Relaxed structures: β-Ga2O3/β-In0.5Ga1.5O3 on β-AlIn0.5Ga0.5O3(001)

Each layer is strained to the substrate's lattice, and an alloy is one ordered cell. In a superlattice, the layers' middles were held while the interfaces relaxed.

Bulk beta-In0.5Ga1.5O3, strained in its (001) plane (In0.5Ga1.5O3), relaxed in r2SCAN:
{"group": "P2/m", "cell": {"a": 6.004, "b": 3.068, "c": 12.395, "beta": 102.71}, "sites": [["Ga", "2m", 0.2049, 0, 0.909], ["Ga", "2n", 0.194, 0.5, 0.4005], ["Ga", "2n", 0.3022, 0.5, 0.1492], ["In", "2m", 0.3275, 0, 0.6608], ["O", "2m", 0.1041, 0, 0.1569], ["O", "2m", 0.2498, 0, 0.4845], ["O", "2m", 0.4537, 0, 0.8397], ["O", "2n", 0.0997, 0.5, 0.6749], ["O", "2n", 0.2496, 0.5, 0.9918], ["O", "2n", 0.4122, 0.5, 0.3166]]}

A superlattice of the two layers (35 Ga, 5 In and 60 O atoms), relaxed in r2SCAN:
100
Lattice="12.395 0 0 0 3.068 0 5.6108 0 28.6523" pbc="T T T"
O 1.83 0 0.567
O 8.096 1.534 0.647
Ga 11.005 0 1.139
Ga 4.812 1.534 1.193
O 5.822 0 1.426
O 11.985 1.534 1.438
Ga 1.522 1.534 1.72
Ga 7.742 0 1.791
O 9.646 0 2.443
O 3.425 1.534 2.44
O 1.363 0 3.153
O 7.572 1.534 3.177
Ga 3.258 0 3.842
Ga 9.487 1.534 3.849
O 5.203 0 4.144
O 11.403 1.534 4.167
Ga 12.389 0 4.437
Ga 6.191 1.534 4.437
O 9.145 0 4.997
O 2.948 1.534 4.997
O 12.859 0 6.211
O 6.661 1.534 6.211
Ga 9.615 0 6.771
Ga 3.418 1.534 6.771
O 4.406 0 7.051
O 10.604 1.534 7.051
Ga 6.335 0 7.362
Ga 12.532 1.534 7.362
O 8.239 0 8.042
O 2.042 1.534 8.042
O 12.372 0 8.772
O 6.174 1.534 8.772
Ga 1.881 0 9.451
Ga 8.078 1.534 9.451
O 3.81 0 9.763
O 10.007 1.534 9.763
Ga 10.989 0 10.038
Ga 4.808 1.534 10.057
O 7.739 0 10.601
O 13.975 1.534 10.602
O 11.427 0 11.813
O 5.281 1.534 11.839
Ga 8.199 0 12.382
Ga 14.488 1.534 12.354
O 9.172 1.534 12.642
O 3.053 0 12.719
Ga 5.001 0 13.019
Ga 11.075 1.534 12.954
O 13.055 1.534 13.544
O 6.882 0 13.706
O 10.88 0 14.347
O 4.871 1.534 14.42
In 12.952 0 15.071
Ga 6.747 1.534 15.15
O 15.016 0 15.549
O 8.648 1.534 15.456
Ga 9.628 0 15.75
Ga 3.613 1.534 15.785
O 6.413 0 16.318
O 12.414 1.534 16.374
O 10.045 0 17.549
O 4.131 1.534 17.527
Ga 6.844 0 18.134
Ga 12.967 1.534 18.086
O 13.928 0 18.402
O 7.82 1.534 18.401
Ga 9.702 1.534 18.709
In 16.011 0 18.857
O 11.631 1.534 19.353
O 5.666 0 19.596
O 9.518 0 20.139
O 15.947 1.534 20.382
In 11.568 0 20.878
Ga 5.481 1.534 21.026
O 13.651 0 21.333
O 7.363 1.534 21.334
Ga 8.33 0 21.596
Ga 14.618 1.534 21.66
O 5.124 0 22.186
O 11.093 1.534 22.212
O 8.739 0 23.405
O 15.165 1.534 23.38
Ga 11.639 1.534 23.932
Ga 5.533 0 23.996
O 12.607 0 24.239
O 6.504 1.534 24.268
Ga 8.396 1.534 24.566
In 14.674 0 24.711
O 10.315 1.534 25.222
O 16.732 0 25.439
O 8.21 0 26.001
O 14.62 1.534 26.241
In 10.255 0 26.768
Ga 16.543 1.534 26.845
O 12.352 0 27.149
O 6.025 1.534 27.179
Ga 6.998 0 27.422
Ga 13.291 1.534 27.532
O 16.173 0 28.007
O 9.838 1.534 28.121
